Relaxed structures from a DFT study of these cases:
- the reaction Al(CF3COO)* + CF3COOH(g) → Al(CF3COO)2* + H* (on O) at a top Al atom (originally bonded to 3 O) on bare α-Al2O3(0001)
- a top Al atom (originally bonded to 3 O) carrying 1 CF3COO (the surface has 1 H on its O atoms) on bare α-Al2O3(0001)
- a top Al atom (originally bonded to 3 O) carrying 2 CF3COO (the surface has 2 H on its O atoms) on bare α-Al2O3(0001)

They can include metastable forms and reference structures, such as a clean host or a free molecule. Learned potentials proposed many of the starting structures, and made any amorphous part.

A slab (Al56C4F6H2O88), relaxed in r2SCAN+rVV10 with the first 35 atoms held:
156
Lattice="12.5758 0 0 -6.2879 10.891 0 0 0 27.5" pbc="T T F"
Al 0.001 0 6
Al 8.085 1.556 6
Al 3.594 3.112 6
Al -0.897 4.668 6
Al 7.187 6.224 6
Al 2.696 7.78 6
Al -1.796 9.335 6
O 11.002 0.59 6.137
O 1.299 1.069 6.137
O 3.871 1.453 6.137
O 6.511 2.146 6.137
O 9.383 2.625 6.137
O -0.621 3.009 6.137
O 2.019 3.702 6.137
O 4.892 4.181 6.137
O 7.464 4.565 6.137
O -2.472 5.258 6.137
O 0.401 5.737 6.137
O 2.972 6.121 6.137
O 5.612 6.814 6.137
O -4.091 7.293 6.137
O -1.519 7.677 6.137
O 1.121 8.369 6.137
O 3.994 8.848 6.137
O 6.565 9.233 6.137
O -3.37 9.925 6.137
O -0.498 10.404 6.137
O 2.074 10.789 6.137
Al 5.391 1.038 7.002
Al 0.899 2.594 7.002
Al 8.984 4.149 7.002
Al 4.492 5.705 7.002
Al 0.001 7.261 7.002
Al -4.491 8.817 7.002
Al 3.594 10.373 7.002
Al 2.698 0.513 7.286
Al 10.779 2.075 7.284
Al 6.29 3.63 7.276
Al 1.797 5.19 7.283
Al -2.692 6.747 7.284
Al 5.387 8.299 7.28
Al 0.896 9.853 7.288
O 4.285 0.067 8.28
O 6.8 0.565 8.291
O 9.598 0.931 8.282
O -0.209 1.608 8.291
O 2.3 2.115 8.283
O 5.115 2.489 8.281
O 7.877 3.173 8.28
O 10.393 3.668 8.293
O 0.609 4.041 8.283
O 3.367 4.723 8.285
O 5.887 5.232 8.257
O 8.706 5.596 8.267
O -1.116 6.286 8.28
O 1.392 6.784 8.278
O 4.191 7.159 8.279
O 6.968 7.853 8.263
O -3.086 8.35 8.278
O -0.288 8.713 8.281
O 2.475 9.397 8.293
O 4.984 9.889 8.278
O -4.779 10.284 8.294
Al 7.187 6.233 9.103
Al 8.101 1.558 9.168
Al 3.603 3.098 9.165
Al -0.896 4.682 9.182
Al 2.675 7.773 9.189
Al -1.792 9.338 9.187
Al 6.271 10.869 9.191
Al 0.901 2.586 9.54
Al 5.398 1.024 9.602
Al 8.995 4.158 9.611
Al 4.467 5.731 9.591
Al -0.01 7.268 9.592
Al -4.476 8.836 9.618
Al 3.583 10.352 9.587
O 4.707 4.094 10.433
O 7.443 4.786 10.416
O 5.784 6.712 10.437
O 8.319 7.18 10.41
O 8.372 0.108 10.499
O 11.168 0.455 10.469
O 3.907 1.679 10.475
O 6.724 2.064 10.486
O 9.197 2.523 10.486
O -0.594 3.19 10.49
O 2.161 3.562 10.506
O -2.286 5.126 10.499
O 0.207 5.646 10.482
O 2.956 6.339 10.46
O -1.504 7.874 10.497
O 1.285 8.257 10.495
O 3.807 8.747 10.504
O 6.568 9.464 10.464
O -3.169 9.838 10.468
O -0.665 10.307 10.478
O 1.128 1.027 10.558
Al 6.271 3.664 11.287
Al 10.787 2.023 11.416
Al 2.735 0.486 11.534
Al 1.805 5.194 11.492
Al -2.733 6.714 11.539
Al 5.386 8.287 11.493
Al 0.885 9.864 11.497
Al 7.198 6.323 11.601
Al 3.636 3.112 11.747
Al 8.093 1.57 11.764
Al -0.921 4.686 11.766
Al 2.71 7.753 11.783
Al -1.812 9.331 11.77
Al -6.249 10.84 11.813
Al 0.941 2.563 12.365
H 8.861 3.51 12.488
O 6.794 7.771 12.549
O 9.607 1.147 12.629
O -0.4 1.523 12.604
O 2.533 2.002 12.628
O 5.221 2.751 12.586
O 10.502 3.531 12.6
O 0.609 4.223 12.594
O 3.244 4.653 12.552
O 6.129 5.159 12.631
O 8.605 5.789 12.605
O 1.564 6.663 12.639
O 4.229 7.294 12.648
O -2.947 8.227 12.593
O -0.28 8.932 12.643
O 2.29 9.297 12.636
O 5.157 9.768 12.647
O -2.142 10.878 12.64
O 6.963 0.516 12.656
O 7.907 3.263 12.692
O -1.317 6.183 12.662
Al -0.015 7.265 12.73
O -4.734 10.402 12.656
Al 3.585 10.371 12.751
Al 5.393 1.082 12.996
Al 4.486 5.67 13.134
Al -4.492 8.753 13.139
H -1.802 3.19 13.457
Al 7.594 4.84 13.666
O 4.698 4.909 14.845
O 6.646 3.775 14.929
O -4.439 8.253 14.934
F 5.207 1.476 14.974
C 5.415 3.903 15.06
O 7.822 6.01 15.121
F 3.414 2.649 15.454
C 8.142 7.154 15.52
C 4.702 2.648 15.631
F 5.001 2.457 16.902
C -3.992 7.175 17.005
F -2.929 6.374 17.164
F -3.668 8.393 17.419
F 7.593 6.711 17.78

A slab (Al56C4F6H2O88), relaxed in r2SCAN+rVV10 with the first 35 atoms held:
156
Lattice="12.5758 0 0 -6.2879 10.891 0 0 0 27.5" pbc="T T F"
Al 0.001 0 6
Al 8.085 1.556 6
Al 3.594 3.112 6
Al -0.897 4.668 6
Al 7.187 6.224 6
Al 2.696 7.78 6
Al -1.796 9.335 6
O 11.002 0.59 6.137
O 1.299 1.069 6.137
O 3.871 1.453 6.137
O 6.511 2.146 6.137
O 9.383 2.625 6.137
O -0.621 3.009 6.137
O 2.019 3.702 6.137
O 4.892 4.181 6.137
O 7.464 4.565 6.137
O -2.472 5.258 6.137
O 0.401 5.737 6.137
O 2.972 6.121 6.137
O 5.612 6.814 6.137
O -4.091 7.293 6.137
O -1.519 7.677 6.137
O 1.121 8.369 6.137
O 3.994 8.848 6.137
O 6.565 9.233 6.137
O -3.37 9.925 6.137
O -0.498 10.404 6.137
O 2.074 10.789 6.137
Al 5.391 1.038 7.002
Al 0.899 2.594 7.002
Al 8.984 4.149 7.002
Al 4.492 5.705 7.002
Al 0.001 7.261 7.002
Al -4.491 8.817 7.002
Al 3.594 10.373 7.002
Al 2.703 0.512 7.286
Al 10.769 2.074 7.279
Al 6.294 3.631 7.281
Al 1.805 5.195 7.281
Al -2.699 6.748 7.283
Al 5.387 8.292 7.285
Al 0.897 9.853 7.29
O 4.275 0.063 8.284
O 6.797 0.553 8.283
O 9.599 0.925 8.275
O -0.213 1.616 8.297
O 2.298 2.132 8.29
O 5.119 2.48 8.264
O 7.886 3.168 8.269
O 10.408 3.667 8.292
O 0.595 4.043 8.284
O 3.353 4.709 8.292
O 5.882 5.229 8.263
O 8.708 5.607 8.269
O -1.118 6.299 8.279
O 1.39 6.776 8.285
O 4.19 7.153 8.276
O 6.978 7.859 8.27
O -3.092 8.359 8.282
O -0.287 8.711 8.284
O 2.48 9.391 8.285
O 4.989 9.884 8.28
O -4.784 10.298 8.306
Al -0.909 4.712 9.148
Al 8.091 1.548 9.175
Al 3.648 3.088 9.167
Al 7.183 6.23 9.15
Al 2.684 7.772 9.189
Al -1.79 9.337 9.19
Al 6.257 10.863 9.192
Al 0.893 2.603 9.475
Al 5.406 1.026 9.616
Al 8.97 4.141 9.612
Al 4.496 5.71 9.612
Al -0.002 7.28 9.621
Al -4.482 8.834 9.598
Al 3.574 10.344 9.589
O 4.66 4.059 10.433
O 7.456 4.789 10.397
O 5.798 6.741 10.419
O 8.38 0.096 10.492
O 11.172 0.452 10.461
O 3.88 1.675 10.46
O 6.71 2.045 10.453
O 9.229 2.507 10.452
O -2.283 5.122 10.472
O 0.205 5.615 10.484
O 2.96 6.337 10.455
O 8.311 7.216 10.468
O -1.524 7.881 10.484
O 1.304 8.256 10.487
O 3.806 8.743 10.505
O 6.586 9.475 10.494
O -3.19 9.835 10.509
O -0.676 10.291 10.476
O 1.112 1.092 10.573
O -0.562 3.188 10.585
O 2.041 3.559 10.595
Al 10.736 2.003 11.427
Al 6.315 3.647 11.431
Al 1.843 5.252 11.452
Al -2.722 6.745 11.497
Al 5.364 8.248 11.505
Al 0.894 9.853 11.497
Al 2.776 0.526 11.553
Al -0.976 4.715 11.709
Al 7.178 6.216 11.701
Al 8.079 1.593 11.767
Al 3.633 3.133 11.799
Al 2.69 7.75 11.801
Al -1.769 9.346 11.781
Al 6.272 10.865 11.82
Al 0.934 2.5 12.015
O 6.022 5.127 12.455
O 6.969 0.464 12.619
O 9.604 1.133 12.63
O -0.425 1.566 12.578
O 2.483 2.02 12.608
O 5.152 2.713 12.617
O 7.74 3.133 12.567
O 0.572 4.178 12.645
O 3.196 4.679 12.595
O 8.68 5.789 12.574
O -1.301 6.183 12.641
O 1.508 6.648 12.639
O 4.206 7.284 12.646
O 6.785 7.738 12.608
O -2.905 8.235 12.642
O -0.268 8.904 12.644
O 5.145 9.762 12.649
O -4.754 10.471 12.637
O 10.447 3.583 12.697
O 2.283 9.278 12.66
O -2.118 10.889 12.667
Al -4.492 8.805 12.765
Al 3.57 10.358 12.783
Al 5.442 1.083 13.044
Al -0.034 7.272 13.035
Al 4.534 5.651 13.142
H -1.642 3.199 13.449
Al 8.698 4.292 13.431
H 0.623 4.345 13.6
O 7.117 4.201 14.839
O 5.003 5.029 14.828
F 5.82 1.642 14.937
C 5.901 4.146 14.989
O -0.698 4.316 15.025
O 9.662 4.718 14.954
F -0.293 7.048 14.961
C -1.691 5.017 15.121
F -2.432 7.317 15.421
F 4.027 2.724 15.57
C 5.331 2.823 15.615
C -1.461 6.472 15.634
F 5.759 2.66 16.854
F -1.109 6.493 16.903

A slab (Al56C4F6H2O88), relaxed in r2SCAN+rVV10 with the first 35 atoms held:
156
Lattice="12.5758 0 0 -6.2879 10.891 0 0 0 27.5" pbc="T T F"
Al 0.001 0 6
Al 8.085 1.556 6
Al 3.594 3.112 6
Al -0.897 4.668 6
Al 7.187 6.224 6
Al 2.696 7.78 6
Al -1.796 9.335 6
O 11.002 0.59 6.137
O 1.299 1.069 6.137
O 3.871 1.453 6.137
O 6.511 2.146 6.137
O 9.383 2.625 6.137
O -0.621 3.009 6.137
O 2.019 3.702 6.137
O 4.892 4.181 6.137
O 7.464 4.565 6.137
O -2.472 5.258 6.137
O 0.401 5.737 6.137
O 2.972 6.121 6.137
O 5.612 6.814 6.137
O -4.091 7.293 6.137
O -1.519 7.677 6.137
O 1.121 8.369 6.137
O 3.994 8.848 6.137
O 6.565 9.233 6.137
O -3.37 9.925 6.137
O -0.498 10.404 6.137
O 2.074 10.789 6.137
Al 5.391 1.038 7.002
Al 0.899 2.594 7.002
Al 8.984 4.149 7.002
Al 4.492 5.705 7.002
Al 0.001 7.261 7.002
Al -4.491 8.817 7.002
Al 3.594 10.373 7.002
Al 2.698 0.509 7.284
Al 10.772 2.075 7.288
Al 6.297 3.628 7.281
Al 1.798 5.192 7.278
Al -2.694 6.748 7.282
Al 5.388 8.298 7.282
Al 0.898 9.857 7.287
O 4.283 0.072 8.275
O 6.799 0.562 8.286
O 9.597 0.926 8.282
O -0.207 1.607 8.297
O 2.299 2.12 8.283
O 5.114 2.498 8.279
O 7.882 3.168 8.28
O 10.404 3.662 8.298
O 0.607 4.041 8.289
O 3.37 4.719 8.294
O 5.879 5.228 8.265
O 8.713 5.595 8.261
O -1.116 6.292 8.272
O 1.398 6.781 8.279
O 4.19 7.153 8.283
O 6.965 7.854 8.259
O -3.087 8.36 8.271
O -0.286 8.716 8.278
O 2.476 9.393 8.29
O 4.982 9.885 8.281
O -4.787 10.294 8.302
Al 7.198 6.227 9.104
Al 8.1 1.552 9.195
Al 3.617 3.097 9.154
Al -0.911 4.694 9.18
Al 2.68 7.778 9.184
Al -1.796 9.346 9.182
Al 6.252 10.865 9.202
Al 0.902 2.583 9.502
Al 5.409 1.023 9.604
Al 8.985 4.143 9.641
Al 4.49 5.721 9.597
Al -0.015 7.289 9.58
Al -4.477 8.844 9.617
Al 3.579 10.357 9.594
O 7.427 4.792 10.396
O 0.191 5.652 10.449
O 5.783 6.719 10.442
O 8.319 7.19 10.387
O 8.383 0.1 10.506
O 11.165 0.453 10.483
O 3.897 1.677 10.457
O 6.702 2.046 10.466
O 9.212 2.511 10.483
O -0.538 3.164 10.546
O 2.169 3.583 10.506
O 4.689 4.111 10.519
O -2.261 5.109 10.492
O 2.962 6.311 10.474
O -1.507 7.879 10.475
O 1.295 8.246 10.49
O 3.807 8.73 10.502
O 6.572 9.478 10.471
O -3.173 9.852 10.468
O -0.669 10.301 10.472
O 1.132 1.065 10.593
Al 6.323 3.626 11.379
Al 1.728 5.231 11.362
Al 10.756 2.026 11.478
Al -2.717 6.721 11.496
Al 5.394 8.284 11.484
Al 0.896 9.882 11.494
Al 2.726 0.473 11.568
Al 7.212 6.316 11.597
Al 3.636 3.051 11.71
Al 8.098 1.647 11.824
Al -0.931 4.675 11.808
Al 2.712 7.75 11.781
Al -1.801 9.341 11.761
Al 6.313 10.824 11.849
Al 0.886 2.54 12.147
O 8.647 5.793 12.518
O 6.797 7.772 12.542
O 6.966 0.497 12.641
O -0.404 1.501 12.62
O 2.48 2.032 12.602
O 5.129 2.737 12.634
O 7.682 3.18 12.606
O 0.678 4.224 12.56
O 1.562 6.639 12.621
O 4.226 7.269 12.646
O -2.932 8.227 12.557
O -0.274 8.936 12.633
O 2.289 9.275 12.644
O -2.138 10.888 12.647
O 9.599 1.141 12.665
O -2.016 3.525 12.659
O 3.234 4.653 12.689
O 6.188 5.168 12.657
O -1.297 6.195 12.66
O 5.136 9.744 12.651
O -4.735 10.374 12.68
Al -0.006 7.279 12.783
Al 3.57 10.368 12.751
Al 5.413 1.079 13.012
Al 4.627 5.714 13.198
Al -4.471 8.715 13.157
H 2.602 4.449 13.401
H -1.704 3.174 13.497
Al 7.801 4.653 13.531
O 6.708 3.807 14.947
O 4.732 4.907 14.86
O -4.26 7.973 14.869
F 5.316 1.477 15.01
O 8.371 5.719 15.025
C 5.487 3.906 15.068
C -3.762 6.871 15.204
F 3.49 2.619 15.424
F -1.573 7.788 15.399
C 4.781 2.643 15.634
C -2.446 6.977 16.019
F -1.863 5.793 16.187
F 5.042 2.476 16.916
F -2.704 7.499 17.228

A slab (Al56C4F6H2O88), relaxed in r2SCAN+rVV10 with the first 35 atoms held:
156
Lattice="12.5758 0 0 -6.2879 10.891 0 0 0 27.5" pbc="T T F"
Al 0.001 0 6
Al 8.085 1.556 6
Al 3.594 3.112 6
Al -0.897 4.668 6
Al 7.187 6.224 6
Al 2.696 7.78 6
Al -1.796 9.335 6
O 11.002 0.59 6.137
O 1.299 1.069 6.137
O 3.871 1.453 6.137
O 6.511 2.146 6.137
O 9.383 2.625 6.137
O -0.621 3.009 6.137
O 2.019 3.702 6.137
O 4.892 4.181 6.137
O 7.464 4.565 6.137
O -2.472 5.258 6.137
O 0.401 5.737 6.137
O 2.972 6.121 6.137
O 5.612 6.814 6.137
O -4.091 7.293 6.137
O -1.519 7.677 6.137
O 1.121 8.369 6.137
O 3.994 8.848 6.137
O 6.565 9.233 6.137
O -3.37 9.925 6.137
O -0.498 10.404 6.137
O 2.074 10.789 6.137
Al 5.391 1.038 7.002
Al 0.899 2.594 7.002
Al 8.984 4.149 7.002
Al 4.492 5.705 7.002
Al 0.001 7.261 7.002
Al -4.491 8.817 7.002
Al 3.594 10.373 7.002
Al 2.694 0.518 7.284
Al 10.781 2.075 7.28
Al 6.288 3.63 7.278
Al 1.8 5.188 7.288
Al -2.692 6.743 7.28
Al 5.387 8.301 7.282
Al 0.897 9.853 7.279
O 4.266 0.064 8.286
O 6.789 0.55 8.263
O 9.599 0.932 8.269
O -0.213 1.62 8.285
O 2.3 2.11 8.295
O 5.09 2.489 8.284
O 7.874 3.18 8.273
O 10.396 3.675 8.283
O 0.618 4.043 8.284
O 3.384 4.723 8.302
O 5.891 5.229 8.289
O 8.707 5.611 8.273
O -1.109 6.287 8.276
O 1.402 6.785 8.273
O 4.207 7.156 8.283
O 6.965 7.852 8.281
O -3.095 8.342 8.28
O -0.291 8.707 8.272
O 2.478 9.396 8.275
O 4.994 9.897 8.28
O -4.786 10.274 8.288
Al 12.567 0.002 9.182
Al 8.093 1.542 9.15
Al 3.584 3.097 9.2
Al -0.883 4.68 9.176
Al 7.196 6.25 9.159
Al 2.69 7.778 9.171
Al -1.798 9.324 9.172
Al 5.372 1.001 9.592
Al 0.899 2.597 9.579
Al 9.029 4.159 9.591
Al 4.479 5.721 9.607
Al -0.001 7.265 9.585
Al -4.496 8.828 9.591
Al 3.583 10.368 9.584
O 6.685 2.023 10.377
O 7.488 4.833 10.403
O -0.697 10.28 10.445
O 8.37 0.117 10.464
O 11.163 0.483 10.474
O 1.109 0.995 10.507
O 3.92 1.683 10.541
O 9.175 2.53 10.454
O -0.612 3.216 10.483
O 2.198 3.577 10.501
O 4.741 4.053 10.508
O -2.274 5.151 10.47
O 0.224 5.646 10.475
O 2.963 6.334 10.457
O 5.79 6.676 10.505
O 8.288 7.212 10.484
O -1.518 7.876 10.475
O 1.284 8.265 10.476
O 3.803 8.755 10.463
O 6.565 9.441 10.491
O -3.209 9.821 10.478
Al 6.396 3.633 11.082
Al 10.733 2.081 11.435
Al 2.708 0.518 11.503
Al 1.818 5.19 11.48
Al -2.703 6.728 11.476
Al 5.369 8.291 11.484
Al 0.877 9.892 11.458
Al 2.683 7.798 11.741
Al -1.808 9.329 11.746
Al 12.552 0.008 11.772
Al 8.055 1.616 11.759
Al -0.911 4.696 11.755
Al 7.158 6.2 11.772
Al 3.656 3.095 11.851
O 6.895 0.503 12.538
O 7.526 3.177 12.472
O 9.564 1.177 12.636
O -0.439 1.551 12.62
O 2.478 2 12.644
Al 0.898 2.594 12.626
O 10.476 3.589 12.564
O 0.609 4.259 12.62
O 3.228 4.651 12.607
H 8.934 4.835 12.643
O 8.689 5.773 12.596
O -1.296 6.208 12.626
O 1.581 6.68 12.628
O 4.199 7.378 12.584
O 6.774 7.722 12.648
O -2.937 8.213 12.61
O -0.287 8.939 12.627
O 2.272 9.33 12.608
O 5.134 9.797 12.626
O -4.793 10.474 12.631
O -2.217 10.832 12.622
Al -4.508 8.813 12.75
O 5.992 5.083 12.751
Al 0.004 7.278 12.764
Al 3.561 10.403 12.79
O 5.054 2.617 13.043
Al 4.394 5.787 13.132
Al 5.355 0.866 13.223
H 10.571 3.313 13.478
Al 6.414 3.576 13.746
O 5.763 0.608 15.01
O 7.22 2.307 14.958
O 4.413 5.888 14.974
C 6.812 1.206 15.366
O 6.054 4.414 15.38
F 2.452 10.791 15.629
C 5.234 5.303 15.707
C 7.744 0.468 16.349
F 0.825 10.399 17.011
F 8.296 1.308 17.22
C 5.276 5.71 17.197
F 6.438 6.327 17.445
F 4.281 6.529 17.51
F 5.2 4.622 17.969

A slab (Al56C4F6H2O88), relaxed in r2SCAN+rVV10 with the first 35 atoms held:
156
Lattice="12.5758 0 0 -6.2879 10.891 0 0 0 27.5" pbc="T T F"
Al 0.001 0 6
Al 8.085 1.556 6
Al 3.594 3.112 6
Al -0.897 4.668 6
Al 7.187 6.224 6
Al 2.696 7.78 6
Al -1.796 9.335 6
O 11.002 0.59 6.137
O 1.299 1.069 6.137
O 3.871 1.453 6.137
O 6.511 2.146 6.137
O 9.383 2.625 6.137
O -0.621 3.009 6.137
O 2.019 3.702 6.137
O 4.892 4.181 6.137
O 7.464 4.565 6.137
O -2.472 5.258 6.137
O 0.401 5.737 6.137
O 2.972 6.121 6.137
O 5.612 6.814 6.137
O -4.091 7.293 6.137
O -1.519 7.677 6.137
O 1.121 8.369 6.137
O 3.994 8.848 6.137
O 6.565 9.233 6.137
O -3.37 9.925 6.137
O -0.498 10.404 6.137
O 2.074 10.789 6.137
Al 5.391 1.038 7.002
Al 0.899 2.594 7.002
Al 8.984 4.149 7.002
Al 4.492 5.705 7.002
Al 0.001 7.261 7.002
Al -4.491 8.817 7.002
Al 3.594 10.373 7.002
Al 2.696 0.518 7.285
Al 10.783 2.075 7.281
Al 6.289 3.631 7.284
Al 1.796 5.186 7.276
Al -2.694 6.742 7.286
Al 5.391 8.299 7.281
Al 0.898 9.851 7.284
O 4.276 0.063 8.29
O 6.788 0.564 8.298
O 9.597 0.935 8.284
O -0.208 1.61 8.271
O 2.301 2.109 8.277
O 5.108 2.487 8.3
O 7.87 3.169 8.292
O 10.376 3.668 8.286
O 0.618 4.047 8.262
O 3.378 4.732 8.262
O 5.896 5.228 8.277
O 8.691 5.598 8.291
O -1.117 6.291 8.27
O 1.402 6.788 8.267
O 4.204 7.155 8.27
O 6.972 7.84 8.283
O -3.09 8.341 8.29
O -0.291 8.718 8.278
O 2.479 9.403 8.28
O 4.999 9.892 8.28
O -4.772 10.264 8.283
Al 8.087 1.549 9.161
Al 3.578 3.118 9.168
Al -0.885 4.679 9.164
Al 7.181 6.227 9.176
Al 2.689 7.779 9.165
Al -1.793 9.337 9.187
Al -6.274 10.887 9.165
Al 5.375 1.039 9.611
Al 0.921 2.586 9.593
Al 8.99 4.157 9.618
Al 4.476 5.723 9.558
Al -0.003 7.261 9.578
Al -4.482 8.81 9.59
Al 3.6 10.345 9.599
O 11.181 0.485 10.447
O -0.608 3.223 10.391
O 2.21 3.588 10.444
O 4.672 4.101 10.43
O 0.211 5.649 10.446
O 3.818 8.72 10.445
O 8.391 0.115 10.486
O 1.095 0.964 10.49
O 3.854 1.662 10.49
O 6.725 2.062 10.53
O 9.183 2.504 10.513
O 7.465 4.73 10.489
O -2.281 5.133 10.475
O 2.977 6.32 10.462
O 5.785 6.673 10.479
O 8.303 7.177 10.483
O -1.507 7.889 10.479
O 1.29 8.257 10.455
O 6.581 9.426 10.482
O -3.204 9.818 10.507
O -0.679 10.316 10.487
Al 10.829 2.113 11.243
Al 6.178 3.654 11.324
Al 1.777 5.169 11.444
Al 2.667 0.538 11.524
Al -2.669 6.726 11.474
Al 5.391 8.283 11.469
Al 0.905 9.842 11.471
Al 2.698 7.767 11.731
Al 8.174 1.489 11.752
Al 3.529 3.084 11.77
Al -0.93 4.637 11.77
Al 7.225 6.157 11.768
Al -1.799 9.355 11.777
Al 6.266 10.884 11.752
O 5.128 2.692 12.547
O 0.635 4.222 12.51
O 6.996 0.46 12.621
O -0.437 1.536 12.628
O 10.583 3.441 12.582
O 3.2 4.629 12.611
O 6.081 5.041 12.587
O 8.753 5.773 12.615
O -1.287 6.176 12.621
O 1.578 6.661 12.599
O 4.22 7.348 12.617
O 6.799 7.695 12.62
O -2.918 8.223 12.621
O -0.276 8.918 12.627
O 2.292 9.291 12.559
O 5.149 9.773 12.589
O -4.793 10.467 12.647
O 4.112 0.003 12.656
O 2.394 2.025 12.678
H 9.081 4.869 12.725
Al 4.51 5.686 12.72
Al -4.502 8.8 12.729
O 9.678 1.066 12.779
Al 0.006 7.252 12.752
Al 5.423 1.056 12.907
O 7.802 2.925 13.028
Al 3.586 10.219 13.132
Al 0.86 2.662 13.167
Al 10.795 2.215 13.849
C 8.061 2.858 14.253
O -0.164 2.903 14.678
O 9.17 2.763 14.808
F 6.051 1.686 14.909
O 3.524 10.013 14.961
C 6.842 2.81 15.231
F 6.057 3.862 15.163
O 10.952 0.999 15.362
H 0.01 2.56 15.555
C 4.136 10.816 15.7
F 7.215 2.617 16.479
C 4.211 10.425 17.192
F 4.5 9.132 17.328
F 11.419 0.249 17.838
F 3.018 10.658 17.759

A slab (Al56C4F6H2O88), relaxed in r2SCAN+rVV10 with the first 35 atoms held:
156
Lattice="12.5758 0 0 -6.2879 10.891 0 0 0 27.5" pbc="T T F"
Al 0.001 0 6
Al 8.085 1.556 6
Al 3.594 3.112 6
Al -0.897 4.668 6
Al 7.187 6.224 6
Al 2.696 7.78 6
Al -1.796 9.335 6
O 11.002 0.59 6.137
O 1.299 1.069 6.137
O 3.871 1.453 6.137
O 6.511 2.146 6.137
O 9.383 2.625 6.137
O -0.621 3.009 6.137
O 2.019 3.702 6.137
O 4.892 4.181 6.137
O 7.464 4.565 6.137
O -2.472 5.258 6.137
O 0.401 5.737 6.137
O 2.972 6.121 6.137
O 5.612 6.814 6.137
O -4.091 7.293 6.137
O -1.519 7.677 6.137
O 1.121 8.369 6.137
O 3.994 8.848 6.137
O 6.565 9.233 6.137
O -3.37 9.925 6.137
O -0.498 10.404 6.137
O 2.074 10.789 6.137
Al 5.391 1.038 7.002
Al 0.899 2.594 7.002
Al 8.984 4.149 7.002
Al 4.492 5.705 7.002
Al 0.001 7.261 7.002
Al -4.491 8.817 7.002
Al 3.594 10.373 7.002
Al 2.698 0.524 7.284
Al 10.778 2.077 7.287
Al 6.287 3.624 7.281
Al 1.799 5.186 7.283
Al -2.691 6.737 7.28
Al 5.385 8.301 7.284
Al 0.902 9.856 7.281
O 4.262 0.052 8.288
O 6.788 0.552 8.273
O 9.601 0.929 8.276
O -0.218 1.625 8.281
O 2.291 2.118 8.275
O 5.094 2.483 8.271
O 7.871 3.182 8.283
O 10.381 3.681 8.285
O 0.61 4.051 8.281
O 3.372 4.731 8.277
O 5.887 5.221 8.27
O 8.69 5.613 8.29
O -1.114 6.287 8.277
O 1.403 6.788 8.275
O 4.21 7.158 8.281
O 6.982 7.839 8.291
O -3.089 8.343 8.297
O -0.278 8.712 8.266
O 2.49 9.395 8.276
O 5.017 9.892 8.296
O -4.782 10.265 8.292
Al 7.16 6.202 9.147
Al 0.004 0.028 9.19
Al 8.087 1.543 9.175
Al 3.585 3.106 9.17
Al -0.895 4.671 9.172
Al 2.701 7.784 9.179
Al -1.762 9.338 9.179
Al -4.485 8.821 9.529
Al 5.374 1.032 9.609
Al 0.894 2.607 9.594
Al 8.978 4.137 9.62
Al 4.463 5.71 9.605
Al 0.038 7.265 9.57
Al 3.594 10.37 9.593
O 6.699 2.037 10.417
O 4.705 4.083 10.441
O -1.475 7.905 10.434
O 8.376 0.104 10.47
O 11.191 0.463 10.482
O 1.107 0.985 10.479
O 3.854 1.674 10.46
O 9.194 2.516 10.465
O -0.627 3.231 10.471
O 2.184 3.604 10.483
O 7.458 4.805 10.488
O -2.32 5.171 10.478
O 0.198 5.656 10.484
O 2.951 6.341 10.455
O 5.794 6.689 10.464
O 8.322 7.193 10.535
O 1.295 8.271 10.477
O 3.818 8.751 10.478
O -3.245 9.78 10.547
O -0.706 10.295 10.461
O 6.645 9.387 10.556
Al 6.26 3.568 11.333
Al -2.594 6.796 11.324
Al 2.713 0.568 11.529
Al 10.753 2.077 11.471
Al 1.8 5.194 11.483
Al 5.358 8.27 11.513
Al 0.89 9.891 11.482
Al 7.139 6.217 11.71
Al -0.002 0.028 11.795
Al 8.076 1.613 11.781
Al 3.607 3.139 11.761
Al -0.94 4.67 11.761
Al 2.686 7.774 11.757
Al -1.792 9.382 11.808
Al -4.517 8.847 12.292
O 4.129 0.021 12.636
O 6.933 0.486 12.574
O 9.591 1.144 12.625
O -0.41 1.557 12.626
O 2.474 2.049 12.645
O 5.134 2.696 12.564
O 7.666 3.169 12.567
O -2.041 3.545 12.605
O 0.589 4.272 12.628
O 3.209 4.664 12.615
O -1.359 6.209 12.602
O 1.556 6.673 12.63
O 4.204 7.324 12.596
O 6.798 7.718 12.611
O -2.955 8.163 12.562
O -0.284 8.915 12.633
O 2.286 9.303 12.624
O 5.155 9.785 12.624
O -4.759 10.502 12.623
H 9.611 3.814 12.661
O 6.016 5.093 12.671
Al 0.892 2.619 12.795
Al -0.023 7.253 12.766
Al 3.578 10.377 12.78
O 8.481 5.61 12.988
Al 5.408 1.079 13.121
Al 4.422 5.729 13.169
H 8.826 6.313 13.556
Al 7.278 4.367 13.758
O 5.68 1.297 14.941
O 4.748 5.867 14.971
O 6.938 3.166 15.148
O 6.979 5.639 15.164
C 6.408 2.105 15.549
C 5.869 6.091 15.503
F 5.118 8.106 16.481
C 5.826 7.007 16.746
C 6.733 1.763 17.024
F 8.012 1.364 17.099
F 7.043 7.362 17.137
F 5.957 0.796 17.494
F 5.228 6.346 17.747
F 6.585 2.846 17.793
